Relaxed point defects in In2Al4O9 (P-3c1)

Each is one defect in a periodic cell, named by the atoms that it adds and removes. Nearby atoms may have rearranged, and its site needn't be the most stable one. Unless it was free, the lattice is the bulk crystal's, which may come from another functional.

One interstitial He atom (Al24HeIn12O54), relaxed in r2SCAN with the lattice free:
91
Lattice="0 0.0005 -13.5837 7.5244 4.3446 -13.5839 7.5245 -4.3446 13.5839" pbc="T T T"
O 8.595 2.773 -21.439
O 6.68 2.645 -19.287
Al 7.535 1.46 -17.831
O 5.865 1.468 -16.976
O 10.882 1.466 -16.983
O 8.371 2.909 -16.983
O 4.172 1.74 -14.673
O 9.184 1.732 -14.687
O 6.469 2.758 -14.674
Al 7.527 1.467 -13.799
O 8.127 0.139 -12.488
O 13.156 0.131 -12.494
O 3.134 0.156 -12.547
O 6.077 1.607 -12.494
O 11.11 1.586 -12.546
O 8.36 2.652 -12.546
In 5.019 0.012 -11.673
In 10.043 0.025 -11.672
Al 7.522 1.45 -11.036
O 6.697 0.01 -10.178
O 11.721 0.019 -10.183
O 4.185 1.468 -10.183
O 6.698 2.906 -10.184
O 1.682 0.052 -10.138
O 9.176 1.447 -10.138
In 5.034 0.017 -8.68
In 10.04 0.01 -8.68
O 6.088 -1.583 -7.862
O 11.103 -1.586 -7.873
O 3.121 -0.108 -7.855
O 8.127 -0.103 -7.862
O 13.141 -0.101 -7.873
O 5.884 1.735 -7.873
O 10.888 1.729 -7.856
Al 7.535 1.465 -6.996
Al 7.535 -1.432 -6.566
Al 12.551 -1.432 -6.572
Al 2.519 -1.432 -6.545
O 4.175 -1.7 -5.694
O 9.19 -1.701 -5.697
O 1.923 0.137 -5.694
O 6.94 0.136 -5.696
O 11.956 0.134 -5.703
O 3.968 1.614 -5.703
O 8.982 1.612 -5.694
In 5.028 0.019 -4.883
In 10.045 0.013 -4.883
Al 5.03 -2.878 -4.248
Al 10.04 -2.878 -4.247
O 8.372 -2.875 -3.388
O 5.866 -1.435 -3.388
O 10.881 -1.436 -3.392
O 3.352 0.018 -3.399
O 8.366 0.014 -3.388
O 13.382 0.016 -3.392
Al 2.519 -1.432 -2.557
Al 7.535 -1.432 -2.529
Al 12.551 -1.432 -2.529
In 5.026 0.021 -1.896
In 10.047 0.015 -1.896
O 6.684 -2.613 -1.076
O 3.97 -1.586 -1.104
O 8.983 -1.578 -1.076
O 1.926 -0.098 -1.104
O 6.937 -0.105 -1.076
O 11.963 -0.106 -1.09
Al 5.029 -2.888 -0.215
Al 10.048 -2.874 -0.216
Al 2.519 -1.432 0.16
Al 7.535 -1.432 0.225
Al 12.551 -1.432 0.221
O 8.599 -2.731 1.096
O 5.878 -1.704 1.096
O 10.895 -1.689 1.091
In 7.541 -4.332 1.911
He 2.518 -1.431 2.235
Al 5.045 -2.884 2.548
Al 10.036 -2.862 2.547
O 6.704 -2.878 3.405
O 4.221 -1.45 3.446
O 9.202 -1.428 3.405
Al 2.518 -1.432 4.326
Al 7.535 -1.432 4.267
Al 12.551 -1.432 4.257
In 7.53 -4.323 4.904
O 8.389 -2.61 5.722
Al 5.026 -2.881 6.588
Al 10.043 -2.881 6.588
O 6.475 -2.732 7.887
In 7.532 -4.329 8.701
In 7.531 -4.331 11.688

One interstitial Li atom (Al24In12LiO54), relaxed in r2SCAN with the lattice free:
91
Lattice="0 0 -13.6504 7.5312 4.3481 -13.6504 7.5312 -4.3481 13.6504" pbc="T T T"
O 8.606 2.747 -21.585
Al 5.019 2.894 -20.265
O 6.674 2.624 -19.404
In 7.527 4.339 -18.564
Al 7.533 1.446 -17.928
Al 12.554 1.446 -17.924
Al 2.512 1.446 -17.83
O 5.867 1.449 -17.068
O 10.883 1.458 -17.069
O 8.369 2.887 -17.068
Al 5.025 2.889 -16.207
Al 10.037 2.896 -16.207
O 4.173 1.718 -14.773
O 9.182 1.721 -14.742
O 6.471 2.736 -14.742
Al 2.512 1.446 -13.971
Al 7.533 1.446 -13.869
Al 12.554 1.446 -13.87
Al 5.027 2.898 -13.456
Al 10.043 2.89 -13.456
O 3.119 0.125 -12.614
O 8.127 0.109 -12.563
O 13.136 0.111 -12.562
O 6.078 1.599 -12.563
O 11.107 1.609 -12.562
O 8.393 2.629 -12.563
In 5.029 -0.013 -11.741
In 10.049 0.007 -11.741
In 15.052 -0.004 -11.741
Al 2.512 1.446 -11.35
Al 7.533 1.446 -11.119
Al 12.554 1.446 -11.114
O 1.724 0.042 -10.251
O 4.122 1.465 -10.251
O 6.703 -0.001 -10.248
O 11.717 -0.005 -10.244
O 9.2 1.451 -10.248
O 6.695 2.888 -10.248
Al 5.03 2.892 -9.402
Al 10.036 2.89 -9.402
Li 2.512 1.446 -9.095
In 5.047 -0.034 -8.712
In 10.057 0.033 -8.712
In 15.026 -0.01 -8.712
O 6.12 -1.645 -7.931
O 11.046 -1.647 -7.906
O 3.097 -0.05 -7.906
O 8.123 -0.134 -7.934
O 13.094 -0.133 -7.931
O 5.87 1.725 -7.934
O 10.916 1.767 -7.931
Al 7.533 1.446 -7.047
Al 12.554 1.446 -7.034
Al 2.512 1.446 -6.843
Al 7.536 -1.456 -6.615
Al 2.513 -1.449 -6.615
O 6.942 0.113 -5.754
O 8.982 1.601 -5.754
O 4.17 -1.719 -5.744
O 9.16 -1.729 -5.687
O 1.937 0.094 -5.687
O 11.955 0.115 -5.744
O 3.97 1.624 -5.687
In 5.031 -0.005 -4.914
In 10.041 0.005 -4.914
O 8.366 -2.905 -3.395
O 5.868 -1.461 -3.419
O 10.879 -1.448 -3.395
O 3.353 -0.005 -3.395
O 8.363 0.002 -3.418
O 13.379 -0.007 -3.419
Al 7.537 -1.448 -2.557
In 5.034 -0.017 -1.91
In 10.049 0.014 -1.91
In 15.046 -0.007 -1.91
O 6.672 -2.627 -1.095
O 3.959 -1.612 -1.095
O 8.978 -1.6 -1.123
O 1.917 -0.128 -1.123
O 6.947 -0.119 -1.092
O 11.968 -0.12 -1.095
Al 7.528 -1.45 0.195
O 8.596 -2.767 1.036
O 10.884 -1.716 1.036
O 5.887 -1.731 1.088
O 6.697 -2.902 3.406
O 4.185 -1.452 3.406
O 9.222 -1.518 3.399
Al 7.532 -1.444 4.249
O 8.455 -2.661 5.744
O 6.474 -2.755 7.906

One interstitial Mg atom (Al24In12MgO54), relaxed in r2SCAN with the lattice free:
91
Lattice="-0.0253 -0.0779 -13.7096 7.5262 4.2992 -13.6707 7.576 -4.2979 13.6987" pbc="T T T"
O 8.601 2.636 -21.632
Al 5.011 2.767 -20.356
O 6.676 2.554 -19.431
Al 2.504 1.32 -18.024
Al 7.554 1.378 -17.98
O 5.899 1.334 -17.107
O 10.993 1.339 -17.138
O 8.397 2.818 -17.11
Al 4.97 2.699 -16.341
Al 12.53 1.335 -16.024
O 9.237 1.701 -14.768
O 4.08 1.965 -14.842
O 6.479 2.751 -14.785
Al 7.594 1.455 -13.87
O 8.427 2.645 -12.59
O 13.161 0.026 -12.549
O 2.998 0.097 -12.533
O 8.211 0.122 -12.524
O 6.177 1.674 -12.547
O 11.137 1.653 -12.537
In 5.045 -0.025 -11.976
In 10.126 -0.022 -11.728
Al 2.532 1.412 -11.104
Al 7.554 1.42 -11.105
O 1.681 -0.035 -10.252
O 6.728 -0.042 -10.286
O 9.245 1.435 -10.254
O 4.223 1.454 -10.286
O 11.772 -0.003 -10.239
O 6.743 2.887 -10.23
Al 5.061 2.89 -9.41
In 10.058 -0.053 -8.751
In 0.046 -0.045 -8.754
In 5.05 0.009 -8.839
O 11.143 -1.653 -7.951
O 6.116 -1.623 -8.024
O 3.134 -0.159 -7.993
O 13.193 -0.171 -7.984
O 10.932 1.691 -8.004
O 8.156 -0.146 -7.919
O 5.911 1.692 -7.918
Al 2.535 1.402 -7.08
Al 7.558 1.414 -7.035
Al 2.532 -1.489 -6.704
Al 7.556 -1.489 -6.672
O 4.215 -1.741 -5.897
O 9.201 -1.795 -5.78
O 1.936 0.06 -5.835
O 11.947 0.079 -5.849
O 3.989 1.551 -5.754
O 9.033 1.58 -5.763
O 6.932 0.057 -5.738
In 0.056 -0.039 -4.96
In 10.041 -0.074 -4.946
In 5.03 -0.045 -4.78
Al 12.567 1.415 -4.725
O 5.73 -1.756 -3.551
O 8.417 -3.071 -3.503
O 10.878 -1.49 -3.474
O 3.34 -0.023 -3.463
O 8.486 0.08 -3.485
O 13.28 0.015 -3.38
Mg 7.527 -1.453 -2.641
Al 2.575 -1.439 -2.589
In 9.928 -0.07 -1.859
In 0.128 -0.017 -1.915
O 4.04 -1.802 -1.285
In 5.102 0.116 -1.266
O 6.482 -2.771 -1.207
O 2.043 -0.114 -1.077
O 11.936 0.115 -1.083
O 9.006 -1.717 -1.022
O 7.219 -0.06 -1.027
Al 10.102 -2.874 -0.157
Al 5.07 -2.902 0.06
Al 2.508 -1.411 0.242
Al 12.628 -1.398 0.225
Al 7.678 -1.345 0.291
O 8.623 -2.71 1.149
O 10.966 -1.675 1.126
O 6.045 -1.792 1.17
In 7.581 -4.337 1.934
Al 5.104 -2.82 2.705
O 4.24 -1.38 3.414
O 6.762 -2.889 3.472
O 9.274 -1.414 3.451
Al 2.561 -1.415 4.265
Al 7.586 -1.413 4.287
O 8.448 -2.592 5.739
Al 5.075 -2.868 6.416
O 6.522 -2.801 7.801

One interstitial C atom (Al24CIn12O54), relaxed in r2SCAN with the lattice free:
91
Lattice="-0.095 -0.0067 13.8246 7.6445 4.3262 -13.8797 -0.1102 8.6587 13.8204" pbc="T T T"
O 5.75 4.234 -8.031
Al 7.409 7.237 -6.447
O 6.475 5.865 -5.676
Al 2.492 1.501 -4.309
Al 5.055 5.75 -4.308
Al 7.484 10.05 -4.3
O 3.367 2.903 -3.467
O 5.87 4.299 -3.472
O 5.855 7.209 -3.456
Al 5.027 2.879 -2.613
Al 7.547 7.212 -2.638
In 7.555 4.319 -1.976
O 6.67 6.034 -1.189
O 6.948 8.532 -1.177
O 4.443 4.203 -1.143
Al 5.049 5.76 -0.273
O 1.006 1.48 0.882
O 3.42 2.569 0.979
O 5.622 4.435 1.037
O 5.915 6.949 1.029
O 6.112 10.259 1.009
O 3.6 5.921 1.071
In 2.559 4.288 1.808
In 5.056 8.664 1.845
Al 4.988 5.736 2.498
O 1.739 2.736 2.977
O 6.707 8.746 3.237
O 6.694 5.773 3.302
O 4.243 4.271 3.396
O 4.21 7.186 3.428
O 6.734 11.575 3.387
Al 5.09 11.462 4.297
In 2.647 4.268 4.864
In 0.001 0.14 4.973
In 5.095 8.543 4.964
C 0.842 3.273 5.272
O 5.923 10.325 5.725
O 3.688 2.639 5.776
O 3.295 6.024 5.785
O 3.107 8.534 5.796
O 0.949 1.887 5.913
O 5.908 7.051 6.096
O 0.385 4.155 6.271
Al 4.907 5.734 6.747
Al 7.486 10.177 6.72
Al 2.439 7.221 7.096
Al 4.988 11.539 7.078
O 4.328 4.399 7.959
O 1.362 5.971 8.017
O 3.908 10.273 8.008
O 6.594 11.29 7.97
O 4.028 6.89 8.067
O 1.557 2.607 8.161
O 6.796 8.804 8.218
In 2.42 4.374 8.827
In 4.844 8.635 8.859
O 3.211 8.668 10.344
O 0.741 1.421 10.403
O 0.75 4.328 10.408
O 3.266 5.768 10.369
O 0.725 7.181 10.385
O 5.74 10.105 10.37
Al 2.406 7.215 11.223
In 2.435 4.323 11.849
In 4.931 8.635 11.845
O 4.075 10.344 12.648
O 1.363 2.732 12.659
O 1.568 6.018 12.719
O 3.878 7.049 12.706
O 1.842 8.508 12.667
O 6.398 11.388 12.673
Al 2.405 10.095 13.523
Al -0.094 5.752 13.585
Al -0.088 2.858 13.952
Al 2.422 7.191 13.989
Al 4.944 11.524 13.953
O 0.523 4.412 14.857
O 0.773 6.936 14.899
O 3.016 8.739 14.895
In -0.109 8.65 15.716
Al -0.053 5.856 16.34
Al 2.534 9.969 16.291
O 1.593 5.771 17.212
O 4.142 10.038 17.22
O 1.575 8.661 17.264
Al -0.002 2.95 17.38
Al 2.398 7.198 18.148
O 0.894 7.113 19.62
Al 2.469 10.094 20.551
O 1.739 8.783 21.789
In -0.141 8.611 22.72

One interstitial Ni atom (Al24In12NiO54, net moment 1.1 μB), relaxed in r2SCAN with the lattice free:
91
Lattice="-0.0945 0.0109 -13.8281 7.4472 4.3466 -13.7798 7.6509 -4.3722 13.8831" pbc="T T T"
In 7.345 4.312 -25.661
In 7.371 4.334 -22.647
O 8.418 2.743 -21.787
Al 9.872 2.892 -20.505
O 6.484 2.548 -19.564
In 7.416 4.286 -18.796
Al 7.36 1.603 -18.087
Al 12.367 1.368 -18.042
Al 2.486 1.468 -18.035
O 5.735 1.456 -17.225
O 10.739 1.459 -17.182
O 8.257 2.95 -17.2
Al 4.956 2.878 -16.28
O 4.168 1.673 -14.869
O 9.135 1.752 -14.854
O 6.446 2.801 -14.85
Al 2.529 1.404 -13.937
Al 7.484 1.508 -13.93
Al 4.988 2.887 -13.535
O 3.058 0.074 -12.691
O 6.051 1.636 -12.624
O 11.035 1.576 -12.649
O 8.359 2.625 -12.643
O 8.083 0.121 -12.54
O 13.063 0.088 -12.545
In 4.961 0.029 -11.85
In 10.027 -0.056 -11.837
Al 2.42 1.416 -11.197
Al 7.508 1.418 -11.183
O 1.612 -0.032 -10.33
O 6.614 -0.007 -10.326
O 11.678 -0.027 -10.252
O 4.101 1.43 -10.299
O 9.161 1.426 -10.299
O 6.634 2.861 -10.292
Al 4.95 2.876 -9.474
Al 9.978 2.863 -9.452
In 4.949 -0.024 -8.827
In 9.986 -0.036 -8.81
O 8.027 -0.106 -8.065
O 5.987 -1.684 -8.042
O 3.045 -0.125 -7.981
O 10.814 1.676 -7.952
O 11.038 -1.608 -7.889
O 13.11 -0.141 -7.886
O 5.789 1.692 -7.94
Al 7.464 1.421 -7.1
Al 12.446 1.43 -7.082
Al 7.461 -1.467 -6.97
Al 12.501 -1.465 -6.618
O 6.791 -0.087 -5.87
O 4.08 -1.757 -5.84
O 8.961 -1.597 -5.77
O 1.875 0.127 -5.819
O 8.88 1.606 -5.781
O 12.001 0.128 -5.688
O 3.81 1.683 -5.731
In 4.856 0.005 -5.014
In 10.03 0.056 -4.921
Al 7.423 -1.459 -4.498
O 8.156 0.023 -3.737
O 5.784 -1.48 -3.637
O 8.392 -2.781 -3.546
O 3.327 -0.002 -3.405
O 10.92 -1.445 -3.333
O 13.404 -0.005 -3.338
Al 2.482 -1.416 -2.492
Ni 8.067 -1.109 -2.151
In 5.199 -0.094 -1.918
In 10.156 -0.01 -1.757
O 4.027 -1.608 -1.056
O 1.931 -0.093 -1.085
O 12.042 -0.152 -0.954
O 6.713 -2.683 -0.802
O 6.977 -0.059 -0.84
O 9.175 -1.605 -0.645
Al 5.064 -2.914 -0.085
Al 2.554 -1.464 0.244
Al 7.595 -1.493 0.401
O 8.662 -2.813 1.338
O 11.025 -1.81 1.273
O 5.901 -1.737 1.278
Al 5.061 -2.913 2.649
O 6.733 -2.944 3.517
O 4.204 -1.479 3.505
O 9.263 -1.48 3.531
Al 7.563 -1.47 4.211
O 8.474 -2.673 5.825
Al 10.074 -2.94 6.776
O 6.679 -2.692 8.102
In 7.635 -4.215 11.958
